Relaxed structures: Sc7NiI12

One point defect at a time was put into Sc7NiI12: I-on-Sc antisite (6-fold site); Sc vacancy (10-fold site); I vacancy (site 1 of 2). The perfect cell has 40 atoms. Its lattice was held, and the atoms relaxed.

A neutral I-on-Sc antisite (6-fold site) in Sc7NiI12 (R-3), 40-atom cell, spin-polarized, relaxed in r2SCAN:
40
Lattice="-7.5243 4.3442 -6.8045 0 8.6883 6.8045 7.5243 4.3442 -6.8045" pbc="T T T"
Ni -0.01 8.672 -13.436
I -0.117 9.061 -9.659
I 4.176 7.067 -7.099
I -3.494 5.488 -6.82
I -0.911 13.32 -6.814
I 0.484 6.365 -6.588
I 1.766 10.386 -6.558
I -2.257 9.372 -6.508
Sc 5.506 4.909 -5.148
Sc -5.986 5.605 -5.106
Sc 0.32 15.439 -4.952
Sc 2.015 8.127 -4.863
I 6.843 7.553 -4.782
Sc -0.474 10.717 -4.753
Sc -1.466 7.246 -4.717
I -4.634 3.287 -3.931
I -2.345 15.28 -3.848
I 3.142 5.862 -3.435
I -1.067 4.657 -3.282
I -4.061 7.455 -3.343
Ni 0.014 8.672 -3.307
I 4.01 9.74 -3.293
I -2.909 11.587 -3.281
I 1.005 12.773 -3.281
Sc 0.602 6.606 -1.98
Sc 1.483 10.142 -1.984
Sc -2.07 9.202 -1.924
Sc 6.062 11.599 -1.157
Sc -5.523 12.465 -1.151
Sc -0.534 2.197 -0.967
I 1.609 4.166 -0.492
I -4.542 9.876 -0.228
I 3.382 11.996 -0.157
I -1.613 6.963 0.069
I 2.283 8.073 0.063
I -0.585 10.915 0.08
Sc 0.004 8.65 1.808
I -2.17 9.255 3.548
I 0.606 6.438 3.553
I 1.572 10.256 3.562

A neutral I-on-Sc antisite (6-fold site) in Sc7NiI12 (R-3), 40-atom cell, spin-polarized, relaxed in PBEsol:
40
Lattice="-7.3392 4.2373 -6.6333 0 8.4746 6.6333 7.3392 4.2373 -6.6333" pbc="T T T"
Ni -0.005 8.459 -13.143
I -0.088 8.868 -9.453
I 3.985 6.868 -6.944
I -3.307 5.371 -6.666
I -0.919 12.918 -6.633
I 0.463 6.163 -6.453
I -2.207 9.16 -6.41
I 1.759 10.148 -6.447
Sc 5.332 4.786 -5.042
Sc -5.816 5.587 -5.046
Sc 0.378 15.05 -4.853
Sc 1.983 7.911 -4.769
I 6.592 7.418 -4.701
Sc -0.461 10.507 -4.678
Sc -1.437 7.085 -4.609
I -4.45 3.289 -3.845
I -2.266 14.88 -3.732
I 3.081 5.696 -3.296
I -1.031 4.497 -3.159
I -3.995 7.287 -3.242
Ni 0.009 8.461 -3.212
I 3.942 9.529 -3.185
I -2.903 11.32 -3.172
I 1 12.503 -3.175
Sc 0.602 6.419 -1.853
Sc 1.427 9.889 -1.887
Sc -2.039 8.972 -1.816
Sc 5.876 11.258 -1.179
Sc -5.325 12.144 -1.175
Sc -0.548 2.169 -1.014
I 1.662 3.986 -0.406
I -4.481 9.587 -0.147
I 3.251 11.685 -0.109
I -1.619 6.729 0.105
I 2.286 7.857 0.101
I -0.608 10.699 0.113
Sc -0.003 8.426 1.758
I 0.6 6.222 3.459
I -2.163 9.05 3.466
I 1.558 10.039 3.461

A neutral Sc vacancy (10-fold site) in Sc7NiI12 (R-3), 40-atom cell, spin-polarized, relaxed in r2SCAN:
39
Lattice="-7.5243 4.3442 -6.8045 0 8.6883 6.8045 7.5243 4.3442 -6.8045" pbc="T T T"
I -1.701 7.076 -10.177
I 2.23 7.99 -10.181
I -0.547 10.958 -10.176
Sc -0.011 8.717 -8.401
I 0.567 6.364 -6.803
I 1.75 10.246 -6.804
I -1.161 13.438 -6.834
I -3.462 5.338 -6.703
I 4.666 7.318 -6.739
I -2.201 9.327 -6.714
Sc 5.603 4.876 -5.442
Sc -6.037 5.723 -5.423
Sc 0.487 15.318 -5.422
Sc -1.53 7.207 -4.814
Sc 2.04 8.113 -4.838
I 1.019 12.683 -3.471
I 2.916 5.736 -3.438
I -4.054 7.641 -3.435
I 4.019 9.77 -3.399
I -1.09 4.691 -3.344
Ni 0.012 8.576 -3.341
I -3.071 11.703 -3.243
Sc 1.45 10.258 -2.084
Sc 0.484 6.803 -2.044
Sc -2.064 9.338 -2.011
Sc -0.436 1.93 -1.409
Sc 6.079 11.601 -1.406
Sc -5.509 12.409 -1.426
I -1.714 7.104 -0.053
I 2.269 8.106 -0.074
I 3.493 12.038 -0.06
I 1.141 3.968 -0.019
I -4.615 9.996 -0.006
I -0.574 11.037 -0.012
Ni -7.489 12.996 -0.004
Sc 0.01 8.714 1.712
I 0.536 6.355 3.362
I -2.289 9.383 3.414
I 1.763 10.342 3.413

A neutral Sc vacancy (10-fold site) in Sc7NiI12 (R-3), 40-atom cell, spin-polarized, relaxed in PBEsol:
39
Lattice="-7.3392 4.2373 -6.6333 0 8.4746 6.6333 7.3392 4.2373 -6.6333" pbc="T T T"
I -1.694 6.864 -9.907
I 2.226 7.795 -9.915
I -0.556 10.75 -9.913
Sc -0.012 8.508 -8.196
I -1.144 13.056 -6.66
I -3.33 5.223 -6.553
I 0.569 6.169 -6.648
I 4.5 7.187 -6.578
I 1.7 10.053 -6.605
I -2.176 9.132 -6.525
Sc 5.415 4.776 -5.265
Sc 0.48 14.916 -5.252
Sc -5.865 5.624 -5.249
Sc -1.506 7.001 -4.713
Sc 2.002 7.9 -4.726
I 2.902 5.534 -3.353
I 1.026 12.439 -3.395
I -4.015 7.425 -3.344
I 3.986 9.529 -3.293
I -1.099 4.496 -3.246
Ni 0.018 8.345 -3.236
I -2.98 11.462 -3.2
Sc 0.501 6.541 -1.955
Sc -2.021 9.112 -1.952
Sc 1.43 10.025 -2.006
Sc -0.456 1.941 -1.388
Sc 5.896 11.289 -1.4
Sc -5.351 12.109 -1.415
I 3.342 11.735 -0.068
I 1.145 3.941 -0.041
I -1.697 6.874 -0.024
I 2.263 7.892 -0.042
I -4.465 9.72 -0.029
I -0.58 10.802 0.016
Ni -7.315 12.692 -0.003
Sc 0.006 8.499 1.635
I 0.548 6.178 3.244
I -2.267 9.146 3.284
I 1.724 10.115 3.282

A neutral I vacancy (site 1 of 2) in Sc7NiI12 (R-3), 40-atom cell, spin-polarized, relaxed in r2SCAN:
39
Lattice="-7.5243 4.3442 -6.8045 0 8.6883 6.8045 7.5243 4.3442 -6.8045" pbc="T T T"
I -1.747 7.017 -10.205
I 2.273 8.046 -10.226
I -0.562 11.005 -10.218
Sc -0.027 8.679 -8.463
I 0.67 6.361 -6.822
I 4.611 7.29 -6.775
I 1.716 10.351 -6.788
I -1.13 13.335 -6.771
I -2.334 9.33 -6.726
I -3.533 5.446 -6.642
Sc 5.532 4.861 -5.425
Sc -6.183 5.676 -5.449
Sc 0.472 15.359 -5.424
Sc -1.258 7.281 -4.855
Sc 1.99 8.153 -4.754
Sc -0.513 10.671 -4.747
I 1.124 12.728 -3.475
I 2.929 5.705 -3.446
Ni 0.033 8.719 -3.396
I 4.076 9.753 -3.358
I -1.171 4.762 -3.339
I -2.969 11.566 -3.299
Sc 1.501 10.098 -1.952
Sc 0.5 6.785 -1.936
Sc -1.734 9.372 -1.738
Sc 6.034 11.575 -1.456
Sc -0.522 1.93 -1.43
Sc -5.595 12.445 -1.436
I -1.826 6.972 -0.075
I -4.601 10.039 -0.077
I 3.489 11.968 -0.067
I 1.09 3.971 -0.019
I 2.374 7.994 0.012
I -0.433 11.234 0.039
Ni 7.48 12.974 -0.037
Sc -0.064 8.724 1.441
I 0.53 6.399 3.346
I -2.293 9.364 3.354
I 1.687 10.305 3.406

A neutral I vacancy (site 1 of 2) in Sc7NiI12 (R-3), 40-atom cell, spin-polarized, relaxed in PBEsol (doubtful):
39
Lattice="-7.3392 4.2373 -6.6333 0 8.4746 6.6333 7.3392 4.2373 -6.6333" pbc="T T T"
I -1.726 6.807 -9.915
I 2.265 7.847 -9.94
I -0.566 10.774 -9.92
Sc -0.02 8.459 -8.24
I 0.659 6.129 -6.7
I 1.733 10.135 -6.665
I 4.448 7.168 -6.583
I -2.322 9.122 -6.617
I -1.114 12.947 -6.595
I -3.385 5.336 -6.456
Sc -6.021 5.562 -5.283
Sc 0.468 14.963 -5.252
Sc 5.363 4.756 -5.244
Sc -1.268 7.075 -4.797
Sc 1.951 7.931 -4.716
Sc -0.487 10.431 -4.721
I 2.888 5.536 -3.354
I 1.117 12.456 -3.39
Ni 0.021 8.496 -3.307
I 4.007 9.51 -3.28
I -1.157 4.567 -3.241
I -2.904 11.372 -3.249
Sc 0.487 6.552 -1.893
Sc 1.471 9.886 -1.9
Sc -1.78 9.145 -1.786
Sc -0.52 1.92 -1.417
Sc 5.865 11.277 -1.445
Sc -5.447 12.146 -1.43
I -4.443 9.75 -0.111
I 3.341 11.653 -0.059
I 1.078 3.947 -0.017
I -1.75 6.844 0.009
I 2.316 7.804 0.029
Ni 7.283 12.662 -0.03
I -0.493 10.891 0.091
Sc 0 8.493 1.619
I 0.558 6.151 3.255
I -2.304 9.141 3.264
I 1.714 10.132 3.306
